Relaxed structures from a DFT study of O on F's site next to interstitial H in CaF2 (Fm-3m)

They can include metastable forms and reference structures, such as a clean host or a free molecule. Learned potentials proposed many of the starting structures, and made any amorphous part.

A periodic cell (40 Ca, 79 F, 1 H and 1 O atoms, charge +1, net moment 1 μB), relaxed in r2SCAN:
121
Lattice="-5.4383 8.1575 8.1575 -8.1575 8.1575 -5.4383 -8.1575 -5.4383 8.1575" pbc="T T T"
F -6.797 6.803 -4.08
Ca -8.147 5.437 -2.721
F -6.794 4.077 -1.363
F -4.077 4.079 -1.364
F -9.511 6.801 -1.365
F -6.799 6.795 -1.357
F -9.511 9.525 -1.376
Ca -8.14 2.72 0
Ca -2.728 2.726 -0.008
Ca -10.838 5.439 -0.004
Ca -5.445 5.436 0.005
Ca -8.159 8.157 -0.005
Ca -10.875 10.89 -0.006
F -1.332 1.384 1.339
F -12.257 9.527 1.346
F -9.54 9.514 1.345
F -6.784 1.36 1.363
F -4.059 1.367 1.354
F -12.179 4.018 1.37
F -9.499 4.069 1.366
F -6.789 4.077 1.363
F -4.072 4.084 1.36
F -12.21 6.771 1.381
F -9.513 6.797 1.364
F -6.809 6.796 1.36
F -12.247 12.271 1.367
H -15.072 6.623 2.378
Ca -2.703 0.002 2.705
Ca -16.317 2.735 2.735
Ca -10.814 2.66 2.72
Ca -5.432 2.727 2.713
Ca -8.149 5.433 2.723
Ca -10.863 8.161 2.719
Ca -13.593 10.861 2.732
Ca -13.32 5.289 2.813
F -14.983 6.786 3.854
F -6.805 -1.358 4.114
F -4.058 -1.361 4.076
F -12.233 1.346 4.073
F -9.492 1.33 4.091
F -6.769 1.361 4.09
F -4.055 1.364 4.062
F -12.124 4.003 4.143
F -14.878 4.086 4.07
F -9.481 4.062 4.089
F -6.786 4.078 4.09
F -4.085 4.08 4.091
F -12.226 6.773 4.121
F -9.523 6.789 4.084
F -6.801 6.795 4.089
F -15.018 9.515 4.087
F -12.258 9.5 4.068
F -9.535 9.514 4.073
F -14.954 12.233 4.085
F -12.243 12.224 4.071
F -14.942 14.971 4.075
Ca -10.906 0.002 5.426
Ca -5.359 0.008 5.376
Ca -8.154 2.706 5.425
Ca -16.324 5.426 5.431
Ca -5.447 5.441 5.447
Ca -8.169 8.144 5.437
Ca -13.582 8.182 5.442
Ca -10.875 10.879 5.435
Ca -13.592 2.692 5.466
Ca -10.829 5.437 5.487
Ca -16.319 10.913 5.47
F -14.954 6.803 6.695
F -6.759 -3.809 6.821
O -6.793 -1.511 6.819
F -9.519 -1.317 6.799
F -6.835 1.105 6.818
F -12.244 1.361 6.808
F -9.573 1.424 6.806
F -6.798 3.983 6.806
F -14.961 4.083 6.784
F -12.249 4.097 6.811
F -9.505 4.087 6.818
F -17.672 6.801 6.79
F -12.232 6.81 6.81
F -9.501 6.803 6.815
F -6.787 6.773 6.812
F -17.676 9.529 6.806
F -14.949 9.524 6.796
F -12.23 9.517 6.789
F -9.505 9.52 6.794
F -14.948 12.241 6.804
F -17.682 12.256 6.817
Ca -13.608 5.451 8.148
Ca -16.315 8.159 8.141
Ca -19.015 10.884 8.136
Ca -8.389 0.173 8.241
Ca -10.932 2.774 8.174
Ca -8.15 5.433 8.175
Ca -10.867 8.162 8.165
F -9.53 -1.321 9.534
F -12.264 1.366 9.524
F -14.969 4.084 9.5
F -12.26 4.099 9.536
F -9.525 4.102 9.533
F -17.685 6.802 9.503
F -14.961 6.8 9.475
F -12.234 6.8 9.53
F -9.512 6.804 9.526
F -17.666 9.504 9.511
F -14.933 9.5 9.511
F -20.387 9.635 9.52
F -9.606 1.439 9.575
Ca -16.348 5.439 10.84
Ca -10.919 0.007 10.912
Ca -13.618 2.71 10.867
Ca -10.883 5.446 10.883
Ca -19.037 8.168 10.871
Ca -13.581 8.152 10.865
F -15.004 4.064 12.2
F -17.689 6.796 12.226
F -14.988 6.797 12.195
F -12.244 1.363 12.254
F -12.266 4.069 12.255
Ca -13.708 5.419 13.49
F -14.934 4.074 14.931

A periodic cell (40 Ca, 79 F, 1 H and 1 O atoms), relaxed in r2SCAN:
121
Lattice="-5.4383 8.1575 8.1575 -8.1575 8.1575 -5.4383 -8.1575 -5.4383 8.1575" pbc="T T T"
F -6.795 6.801 -4.081
F -6.802 4.079 -1.357
F -9.516 6.793 -1.363
F -6.8 6.793 -1.363
F -9.513 9.516 -1.365
F -4.092 4.08 -1.338
Ca -8.157 2.719 -0.001
Ca -2.717 2.716 0.008
Ca -10.878 5.433 0
Ca -5.45 5.439 0.015
Ca -8.159 8.143 -0.013
Ca -10.875 10.876 0.001
F -6.765 1.376 1.343
F -9.534 9.483 1.343
F -4.069 1.36 1.361
F -1.355 1.36 1.355
F -12.241 4.075 1.36
F -9.519 4.07 1.36
F -6.8 4.079 1.365
F -4.076 4.084 1.367
F -12.242 6.793 1.357
F -9.52 6.785 1.358
F -6.802 6.795 1.362
F -12.24 9.517 1.362
F -12.233 12.236 1.361
Ca -8.065 0.019 2.701
Ca -2.714 -0.001 2.718
Ca -10.873 2.719 2.726
Ca -5.423 2.731 2.722
Ca -13.609 5.436 2.708
Ca -8.16 5.436 2.723
Ca -10.89 8.142 2.719
Ca -13.599 10.878 2.719
F -6.766 -1.353 4.072
F -4.067 -1.359 4.079
F -12.226 1.349 4.098
F -9.516 1.398 4.082
F -6.778 1.371 4.079
F -4.071 1.362 4.079
F -14.956 4.08 4.073
F -12.24 4.076 4.076
F -9.518 4.094 4.082
F -6.795 4.078 4.081
F -4.074 4.083 4.084
F -14.956 6.798 4.069
F -12.243 6.792 4.075
F -9.521 6.798 4.078
F -6.798 6.787 4.08
F -14.956 9.519 4.083
F -12.24 9.514 4.076
F -9.53 9.499 4.076
F -14.963 12.236 4.08
F -12.255 12.235 4.08
F -14.95 14.958 4.075
Ca -5.432 0.002 5.442
Ca -13.598 2.722 5.436
Ca -8.159 2.725 5.439
Ca -16.314 5.439 5.436
Ca -10.88 5.438 5.436
Ca -5.437 5.44 5.442
Ca -13.596 8.157 5.436
Ca -8.157 8.151 5.441
Ca -16.315 10.876 5.444
Ca -10.882 10.879 5.436
Ca -13.598 13.595 5.434
Ca -10.896 0.019 5.533
F -6.815 -4.063 6.781
F -9.523 -1.352 6.832
F -6.809 -1.351 6.785
F -12.254 1.377 6.831
F -9.52 1.374 6.82
F -6.801 1.364 6.798
F -14.955 4.076 6.793
F -12.235 4.083 6.796
F -9.518 4.083 6.802
F -6.796 4.083 6.8
F -17.673 6.797 6.807
F -14.954 6.797 6.779
F -12.234 6.801 6.794
F -9.514 6.797 6.795
F -6.796 6.802 6.798
F -17.675 9.519 6.807
F -14.955 9.516 6.803
F -12.238 9.516 6.793
F -9.516 9.521 6.794
F -17.677 12.235 6.8
F -14.956 12.235 6.799
Ca -8.157 -5.429 8.147
Ca -10.863 8.16 8.144
Ca -8.153 0.003 8.166
Ca -10.878 2.733 8.172
Ca -13.598 5.441 8.152
Ca -8.155 5.44 8.158
Ca -16.31 8.153 8.159
Ca -19.041 10.884 8.161
F -9.517 -1.357 9.531
F -12.235 1.36 9.529
F -9.517 1.363 9.527
F -14.957 4.059 9.503
F -12.239 4.085 9.518
F -9.516 4.082 9.522
F -17.664 6.78 9.531
F -14.954 6.796 9.478
F -12.215 6.8 9.504
F -9.51 6.8 9.515
F -20.391 9.521 9.519
F -17.668 9.51 9.528
F -14.938 9.505 9.529
Ca -10.872 0.004 10.885
Ca -13.591 2.713 10.879
Ca -16.333 5.346 10.858
Ca -10.869 5.437 10.878
Ca -19.036 8.154 10.883
H -15.578 7.42 11.617
F -12.236 1.363 12.242
F -14.961 4.047 12.23
F -12.245 4.089 12.231
F -17.714 6.798 12.239
O -15.022 6.864 12.17
Ca -13.636 5.479 13.556
F -14.962 4.09 14.944

The perfect supercell (80 Ca and 160 F atoms), relaxed in r2SCAN:
240
Lattice="10.8766 10.8766 5.4383 5.4383 -10.8766 -10.8766 -10.8766 10.8766 -5.4383" pbc="T T T"
F -4.079 1.359 -14.955
Ca -2.72 0 -13.596
Ca -5.439 2.719 -13.596
F 1.359 -4.079 -12.236
F -1.36 -1.36 -12.236
F 1.359 -1.36 -12.236
F -4.079 1.359 -12.236
F -1.36 1.359 -12.236
F 1.359 1.359 -12.236
F -6.799 4.079 -12.236
F -4.079 4.079 -12.236
F -1.36 4.079 -12.236
F 1.359 4.079 -12.236
F 1.359 6.798 -12.236
Ca 2.718 -2.719 -10.876
Ca -0.001 0 -10.876
Ca -2.72 2.719 -10.876
Ca 2.718 2.719 -10.876
Ca -5.439 5.438 -10.876
Ca -0.001 5.438 -10.876
Ca 2.718 8.157 -10.876
F 4.078 -6.798 -9.517
F 6.797 -6.798 -9.517
F 1.359 -4.079 -9.517
F 4.078 -4.079 -9.517
F 6.797 -4.079 -9.517
F -1.36 -1.36 -9.517
F 1.359 -1.36 -9.517
F 4.078 -1.36 -9.517
F 6.797 -1.36 -9.517
F -4.079 1.359 -9.517
F -1.36 1.359 -9.517
F 1.359 1.359 -9.517
F 4.078 1.359 -9.517
F 6.797 1.359 -9.517
F -4.079 4.079 -9.517
F -1.36 4.079 -9.517
F 1.359 4.079 -9.517
F 4.078 4.079 -9.517
F 6.797 4.079 -9.517
F -6.799 6.798 -9.517
F -4.079 6.798 -9.517
F -1.36 6.798 -9.517
F 1.359 6.798 -9.517
F 4.078 6.798 -9.517
F 6.797 6.798 -9.517
F -1.36 9.517 -9.517
F 1.359 9.517 -9.517
F 4.078 9.517 -9.517
F 6.797 9.517 -9.517
Ca 2.719 -5.438 -8.157
Ca 8.157 -5.438 -8.157
Ca -0.001 -2.719 -8.157
Ca 5.438 -2.719 -8.157
Ca -2.72 0 -8.157
Ca 2.718 0 -8.157
Ca 8.157 0 -8.157
Ca -0.001 2.719 -8.157
Ca 5.438 2.719 -8.157
Ca -2.72 5.438 -8.157
Ca 2.719 5.438 -8.157
Ca 8.157 5.438 -8.157
Ca -5.439 8.157 -8.157
Ca -0.001 8.157 -8.157
Ca 5.438 8.157 -8.157
Ca 2.718 10.877 -8.157
F 1.359 -4.079 -6.798
F 4.078 -4.079 -6.798
F 6.797 -4.079 -6.798
F 9.516 -4.079 -6.798
F 1.359 -1.36 -6.798
F 4.078 -1.36 -6.798
F 6.797 -1.36 -6.798
F 9.516 -1.36 -6.798
F 12.235 -1.36 -6.798
F -1.36 1.359 -6.798
F 1.359 1.359 -6.798
F 4.078 1.359 -6.798
F 6.797 1.359 -6.798
F 9.516 1.359 -6.798
F 12.236 1.359 -6.798
F -4.079 4.079 -6.798
F -1.36 4.079 -6.798
F 1.359 4.079 -6.798
F 4.078 4.079 -6.798
F 6.797 4.079 -6.798
F 9.516 4.079 -6.798
F 12.236 4.079 -6.798
F -6.798 6.798 -6.798
F -4.079 6.798 -6.798
F -1.36 6.798 -6.798
F 1.359 6.798 -6.798
F 4.078 6.798 -6.798
F 6.797 6.798 -6.798
F 9.516 6.798 -6.798
F -9.518 9.517 -6.798
F -6.799 9.517 -6.798
F -4.079 9.517 -6.798
F -1.36 9.517 -6.798
F 1.359 9.517 -6.798
F 4.078 9.517 -6.798
F 6.797 9.517 -6.798
F -1.36 12.236 -6.798
F 1.359 12.236 -6.798
F 4.078 12.236 -6.798
Ca 2.718 -2.719 -5.438
Ca 8.157 -2.719 -5.438
Ca -0.001 0 -5.438
Ca 5.438 0 -5.438
Ca 10.876 0 -5.438
Ca -2.72 2.719 -5.438
Ca 2.718 2.719 -5.438
Ca 8.157 2.719 -5.438
Ca 13.595 2.719 -5.438
Ca -5.439 5.438 -5.438
Ca -0.001 5.438 -5.438
Ca 5.438 5.438 -5.438
Ca 10.876 5.438 -5.438
Ca -8.158 8.157 -5.438
Ca -2.72 8.157 -5.438
Ca 2.718 8.157 -5.438
Ca 8.157 8.157 -5.438
Ca -5.439 10.876 -5.438
Ca -0.001 10.876 -5.438
Ca 5.438 10.877 -5.438
Ca -2.72 13.596 -5.438
Ca 2.718 13.596 -5.438
F 1.359 -1.36 -4.079
F 4.078 -1.36 -4.079
F 6.797 -1.36 -4.079
F -1.36 1.359 -4.079
F 1.359 1.359 -4.079
F 4.078 1.359 -4.079
F 6.797 1.359 -4.079
F 9.516 1.359 -4.079
F 12.235 1.359 -4.079
F 14.955 1.359 -4.079
F -4.079 4.079 -4.079
F -1.36 4.079 -4.079
F 1.359 4.079 -4.078
F 4.078 4.079 -4.079
F 6.797 4.079 -4.079
F 9.516 4.079 -4.079
F 12.236 4.079 -4.079
F -6.798 6.798 -4.079
F -4.079 6.798 -4.079
F -1.36 6.798 -4.079
F 1.359 6.798 -4.078
F 4.078 6.798 -4.078
F 6.797 6.798 -4.079
F 9.516 6.798 -4.079
F -6.799 9.517 -4.079
F -4.079 9.517 -4.079
F -1.36 9.517 -4.079
F 1.359 9.517 -4.079
F 4.078 9.517 -4.078
F 6.797 9.517 -4.079
F -6.799 12.236 -4.079
F -4.079 12.236 -4.079
F -1.36 12.236 -4.079
F 1.359 12.236 -4.079
F 4.078 12.236 -4.079
F -4.079 14.955 -4.079
F -1.36 14.955 -4.079
F 1.359 14.955 -4.079
F 4.078 14.955 -4.079
Ca 2.718 0 -2.719
Ca 8.157 0 -2.719
Ca -0.001 2.719 -2.719
Ca 5.438 2.719 -2.719
Ca 10.876 2.719 -2.719
Ca -2.72 5.438 -2.719
Ca 2.718 5.438 -2.719
Ca 8.157 5.438 -2.719
Ca -5.439 8.157 -2.719
Ca -0.001 8.157 -2.719
Ca 5.438 8.157 -2.719
Ca -2.72 10.876 -2.719
Ca 2.719 10.876 -2.719
Ca -5.439 13.596 -2.719
Ca -0.001 13.596 -2.719
Ca 5.438 13.596 -2.719
Ca -2.72 16.315 -2.719
Ca 2.719 16.315 -2.719
F -1.36 1.359 -1.359
F 1.359 1.359 -1.359
F 4.078 1.359 -1.359
F 6.797 1.359 -1.359
F -1.36 4.079 -1.359
F 1.359 4.079 -1.359
F 4.078 4.079 -1.359
F 6.797 4.079 -1.359
F 9.516 4.079 -1.359
F 12.236 4.079 -1.359
F -1.36 6.798 -1.359
F 1.359 6.798 -1.359
F 4.078 6.798 -1.359
F 6.797 6.798 -1.359
F 9.516 6.798 -1.359
F -1.36 9.517 -1.359
F 1.359 9.517 -1.359
F 4.078 9.517 -1.359
F 6.797 9.517 -1.359
F 9.516 9.517 -1.359
F -1.36 12.236 -1.359
F 1.359 12.236 -1.359
F 4.078 12.236 -1.359
F 6.797 12.236 -1.359
F -1.36 14.955 -1.359
F 1.359 14.955 -1.359
F 4.078 14.955 -1.359
F -1.36 17.674 -1.359
F 1.359 17.674 -1.359
Ca -0.001 0 0
Ca 2.718 2.719 0
Ca -0.001 5.438 0
Ca 5.438 5.438 0
Ca 10.876 5.438 0
Ca 2.718 8.157 0
Ca 8.157 8.157 0
Ca -0.001 10.876 0
Ca 5.438 10.877 0
Ca 2.719 13.596 0
Ca -0.001 16.315 0
F 4.078 4.079 1.36
F 4.078 6.798 1.36
F 6.797 6.798 1.36
F 9.516 6.798 1.36
F 12.236 6.798 1.36
F 4.078 9.517 1.36
F 6.797 9.517 1.36
F 9.516 9.517 1.36
F 4.078 12.236 1.36
F 6.797 12.236 1.36
F 4.078 14.955 1.36
Ca 5.438 8.157 2.719
Ca 10.876 8.157 2.719
Ca 8.157 10.877 2.719
Ca 5.438 13.596 2.719
F 9.516 9.517 4.079

A periodic cell (80 Ca, 159 F, 1 H and 1 O atoms, charge +2), relaxed in r2SCAN:
241
Lattice="10.8766 10.8766 5.4383 5.4383 -10.8766 -10.8766 -10.8766 10.8766 -5.4383" pbc="T T T"
F -4.079 1.359 -14.953
Ca -0.01 -2.705 -13.593
Ca -2.719 0.004 -13.591
Ca -5.438 2.719 -13.613
Ca 0.017 2.721 -13.577
F -6.797 4.073 -12.268
F 1.35 -4.072 -12.242
F -1.361 -1.361 -12.236
F 1.364 -1.361 -12.237
F -4.072 1.368 -12.224
F -1.354 1.362 -12.19
F 1.375 1.359 -12.244
F -4.067 4.067 -12.229
F 1.374 4.087 -12.243
F 1.361 6.8 -12.227
F -1.35 4.078 -12.122
Ca 5.44 -5.426 -10.873
Ca 2.723 -2.716 -10.877
Ca 0.014 -0.028 -10.902
Ca -2.719 2.709 -10.861
Ca 2.794 2.719 -10.942
Ca -5.453 5.432 -10.916
Ca 0.018 5.47 -10.881
Ca 2.721 8.152 -10.868
Ca 5.437 10.872 -10.871
F 4.076 -6.802 -9.573
F 1.444 1.326 -9.585
F 1.429 4.093 -9.584
F -4.117 6.833 -9.561
F 6.799 -6.793 -9.512
F 1.355 -4.077 -9.529
F 4.077 -4.082 -9.523
F 6.801 -4.087 -9.516
F -1.383 -1.373 -9.534
F 1.354 -1.36 -9.508
F 4.091 -1.368 -9.526
F 6.803 -1.363 -9.519
F -4.077 1.349 -9.515
F 4.104 1.356 -9.524
F 6.806 1.364 -9.518
F -4.072 4.086 -9.525
F 4.088 4.083 -9.517
F 6.789 4.077 -9.518
F -6.789 6.784 -9.518
F -1.382 6.813 -9.534
F 1.35 6.792 -9.499
F 4.076 6.801 -9.517
F 6.791 6.805 -9.518
F -1.364 9.513 -9.509
F 1.35 9.504 -9.519
F 4.073 9.521 -9.523
F 6.792 9.527 -9.517
F -1.322 1.352 -9.439
F -1.326 4.086 -9.247
Ca 0.24 2.7 -8.353
Ca -2.824 5.553 -8.26
Ca 2.711 -5.449 -8.178
Ca 0.007 -2.733 -8.181
Ca 5.448 -2.727 -8.167
Ca 10.869 -2.729 -8.154
Ca 2.773 -0.037 -8.176
Ca 8.14 0.001 -8.155
Ca 5.435 2.719 -8.16
Ca 8.128 5.441 -8.154
Ca 2.743 5.47 -8.164
Ca -5.459 8.194 -8.164
Ca 0.005 8.153 -8.167
Ca 5.437 8.164 -8.163
Ca 2.707 10.882 -8.173
Ca 8.16 -5.439 -8.144
Ca 10.773 2.723 -8.061
Ca -2.728 10.874 -8.15
F 1.362 -4.089 -6.81
F 4.084 -4.095 -6.814
F 6.803 -4.081 -6.807
F 9.522 -4.08 -6.795
F 1.399 -1.411 -6.795
F 4.092 -1.373 -6.798
F 6.792 -1.354 -6.803
F 9.517 -1.355 -6.803
F 12.227 -1.367 -6.793
F -1.253 1.291 -6.825
F 1.344 1.318 -6.825
F 4.052 1.36 -6.795
F 6.776 1.363 -6.794
F 9.478 1.354 -6.768
F 12.218 1.354 -6.779
F -3.967 4.139 -6.794
F 1.226 4.118 -6.83
F 4.008 4.076 -6.793
F 6.757 4.079 -6.791
F 9.472 4.086 -6.771
F 12.226 4.081 -6.783
F -1.366 6.541 -6.798
F -6.817 6.819 -6.804
F -4.101 6.83 -6.82
F 1.37 6.829 -6.777
F 4.076 6.803 -6.796
F 6.781 6.793 -6.799
F 9.511 6.793 -6.806
F -1.362 9.422 -6.798
F -9.526 9.528 -6.794
F -6.798 9.528 -6.788
F -4.079 9.523 -6.79
F 1.355 9.52 -6.806
F 4.074 9.523 -6.81
F 6.797 9.519 -6.808
F -1.362 12.208 -6.796
F 1.355 12.235 -6.806
F 4.078 12.237 -6.826
O -1.034 2.63 -6.252
Ca 8.15 -2.688 -5.465
Ca 8.147 8.128 -5.466
Ca 5.415 10.876 -5.477
Ca 2.712 13.594 -5.462
Ca 2.762 -2.772 -5.442
Ca 0.169 -0.182 -5.381
Ca 5.434 0.005 -5.436
Ca 10.857 -0.003 -5.417
Ca 2.717 2.712 -5.434
Ca 8.118 2.72 -5.408
Ca 13.579 2.72 -5.449
Ca 5.422 5.436 -5.432
Ca 10.86 5.439 -5.427
Ca -5.505 5.519 -5.433
Ca 0.104 5.557 -5.355
Ca -8.172 8.176 -5.43
Ca -2.73 8.157 -5.429
Ca 2.74 8.191 -5.437
Ca -5.429 10.887 -5.422
Ca 0.002 10.872 -5.443
Ca -2.715 13.598 -5.436
H -0.94 2.265 -5.259
Ca -3.174 2.788 -5.249
F -1.457 4.099 -4.38
F -1.321 1.466 -4.232
F 4.08 -1.353 -4.082
F 6.797 -1.35 -4.08
F 1.328 1.336 -4.083
F 4.048 1.367 -4.073
F 6.773 1.359 -4.065
F 9.499 1.359 -4.069
F 12.228 1.359 -4.083
F 14.95 1.364 -4.123
F 1.315 4.072 -4.071
F 4.042 4.074 -4.07
F 6.77 4.083 -4.066
F 9.5 4.08 -4.071
F 12.228 4.074 -4.084
F -6.814 6.817 -4.074
F -4.079 6.812 -4.095
F -1.337 6.808 -4.06
F 4.075 6.794 -4.075
F 6.792 6.792 -4.078
F 9.511 6.799 -4.078
F -6.8 9.527 -4.075
F -4.073 9.513 -4.076
F -1.358 9.512 -4.085
F 1.362 9.522 -4.079
F 4.082 9.526 -4.08
F 6.762 9.488 -4.119
F -4.072 12.241 -4.072
F -1.348 12.24 -4.086
F 1.374 12.232 -4.091
F 4.091 12.242 -4.093
F 4.09 14.95 -4.094
F -4.072 14.959 -4.073
F -1.349 14.969 -4.084
F 1.374 14.955 -4.091
F 1.419 -1.419 -4.04
F -4.232 4.16 -3.971
F 1.398 6.825 -4.041
F -6.79 12.243 -4.048
Ca 8.059 10.778 -2.832
Ca 5.423 13.597 -2.76
Ca 2.749 -0.003 -2.685
Ca 0.062 2.726 -2.651
Ca 5.434 2.722 -2.7
Ca 10.866 2.718 -2.718
Ca 2.744 5.445 -2.684
Ca 8.149 5.441 -2.713
Ca -2.747 5.496 -2.698
Ca 5.419 8.131 -2.723
Ca 0.008 8.19 -2.694
Ca -2.707 10.879 -2.73
Ca 2.725 10.881 -2.727
Ca 0.027 13.597 -2.742
Ca -2.708 16.319 -2.727
Ca 2.722 16.312 -2.728
F -1.361 4.084 -1.478
F -1.363 1.358 -1.448
F 1.366 1.37 -1.352
F 6.796 1.365 -1.353
F 6.796 4.086 -1.352
F 9.515 4.094 -1.359
F 12.234 4.078 -1.369
F -1.366 6.801 -1.357
F 1.356 6.798 -1.353
F 9.518 6.862 -1.361
F -1.355 9.523 -1.357
F 1.373 9.522 -1.358
F 4.078 9.509 -1.36
F 6.794 9.518 -1.383
F 9.533 9.668 -1.376
F -1.324 12.233 -1.38
F 1.393 12.24 -1.366
F 4.134 12.24 -1.364
F -1.324 14.961 -1.379
F 1.397 14.957 -1.365
F 4.15 14.96 -1.364
F -1.359 17.671 -1.354
F 1.364 17.674 -1.357
F 4.078 1.365 -1.339
F 1.368 4.08 -1.346
F 4.079 4.081 -1.33
F 4.082 6.794 -1.349
F 6.8 6.81 -1.349
F 6.875 12.24 -1.341
Ca 2.739 2.723 0.037
Ca 5.449 5.437 0.019
Ca 10.88 5.441 -0.007
Ca 2.716 8.149 0.008
Ca 8.154 8.164 0.002
Ca 5.397 10.829 0.005
Ca 0.022 10.88 -0.006
Ca 2.721 13.598 0.001
Ca 0.013 16.313 -0.001
F 4.087 4.08 1.414
F 4.081 6.795 1.367
F 6.808 6.812 1.364
F 9.521 6.831 1.355
F 12.24 6.785 1.357
F 4.08 9.511 1.362
F 6.811 9.52 1.351
F 9.549 9.57 1.369
F 4.075 12.238 1.363
F 4.041 14.964 1.361
F 6.724 12.199 1.457
Ca 10.885 8.127 2.749
Ca 8.121 10.825 2.773
F 9.508 9.511 4.081
